Relaxed structures: In0.4375Al0.375Ga0.1875As/In0.5Ga0.5As on InP(001)

Each layer is strained to the substrate's lattice, and an alloy is one quasirandom cell.

A superlattice of the two layers (Al11As48Ga16In21), relaxed in r2SCAN:
96
Lattice="8.3226 0 0 0 8.3226 0 0 0 34.9406" pbc="T T T"
Al 4.199 4.184 0.726
Al 8.28 4.19 0.698
Al 4.201 8.289 0.719
In 8.278 8.288 0.736
As 2.075 4.264 2.005
As 6.244 4.151 2.144
As 2.191 8.219 2.122
As 6.122 0.01 2.259
In 2.114 2.116 3.544
Ga 2.117 6.204 3.519
Al 6.215 6.21 3.54
Al 6.208 2.114 3.594
As 0.008 6.237 4.824
As 4.162 6.128 4.938
As 8.235 2.076 4.979
As 4.249 2.187 5.092
Al 4.17 4.215 6.487
In 8.313 4.215 6.488
In 4.171 8.264 6.486
In 8.314 8.259 6.488
As 2.189 4.257 7.948
As 6.131 4.271 7.964
As 2.081 8.225 8.062
As 6.242 8.22 8.079
In 2.117 2.113 9.479
In 6.203 2.118 9.482
Ga 2.117 6.206 9.47
Ga 6.209 6.209 9.473
As 8.313 6.123 10.802
As 4.174 6.241 10.917
As 0.001 2.193 11
As 4.157 2.072 11.117
In 8.303 8.264 12.344
Al 4.174 4.207 12.355
Al 8.306 4.214 12.366
Al 4.176 8.269 12.385
As 2.091 4.273 13.686
As 6.225 4.188 13.759
As 2.168 8.217 13.795
As 6.15 8.31 13.87
In 2.112 2.116 15.206
Al 6.212 2.118 15.174
Ga 2.115 6.209 15.202
Al 6.218 6.216 15.193
As 8.321 6.165 16.511
As 8.206 2.173 16.603
As 4.172 6.227 16.61
As 4.281 2.091 16.703
Ga 4.192 4.19 18.029
Ga 8.285 4.201 17.998
Ga 4.201 8.289 18.028
In 8.29 8.299 18.05
As 2.072 4.164 19.32
As 2.198 0.009 19.437
As 6.242 4.262 19.437
As 6.128 8.222 19.554
In 2.125 2.127 20.967
In 6.207 2.119 20.977
In 2.115 6.208 20.957
Ga 6.201 6.202 20.96
As 8.214 6.242 22.366
As 0.008 2.075 22.49
As 4.266 6.137 22.488
As 4.164 2.193 22.611
Ga 4.202 4.204 24.017
In 8.288 4.199 24.004
In 4.197 8.29 24.015
In 8.28 8.279 24.011
As 2.186 4.269 25.428
As 6.14 4.167 25.541
As 2.076 8.214 25.541
As 6.24 0.006 25.655
In 2.114 2.115 26.947
Ga 2.119 6.205 26.939
Ga 6.203 2.12 26.97
Ga 6.211 6.214 26.954
As 0.004 6.134 28.261
As 8.219 2.193 28.368
As 4.165 6.243 28.37
As 4.261 2.073 28.477
Ga 4.188 4.192 29.777
Ga 8.285 4.201 29.782
Ga 4.2 8.284 29.811
In 8.292 8.29 29.77
As 2.086 4.166 31.089
As 2.174 0.001 31.194
As 6.223 4.264 31.198
As 6.158 8.216 31.304
In 2.12 2.118 32.724
In 6.206 2.111 32.725
In 2.114 6.21 32.728
Ga 6.202 6.205 32.721
As 8.211 6.147 34.146
As 0.001 2.171 34.255
As 4.27 6.224 34.26
As 4.163 2.086 34.37
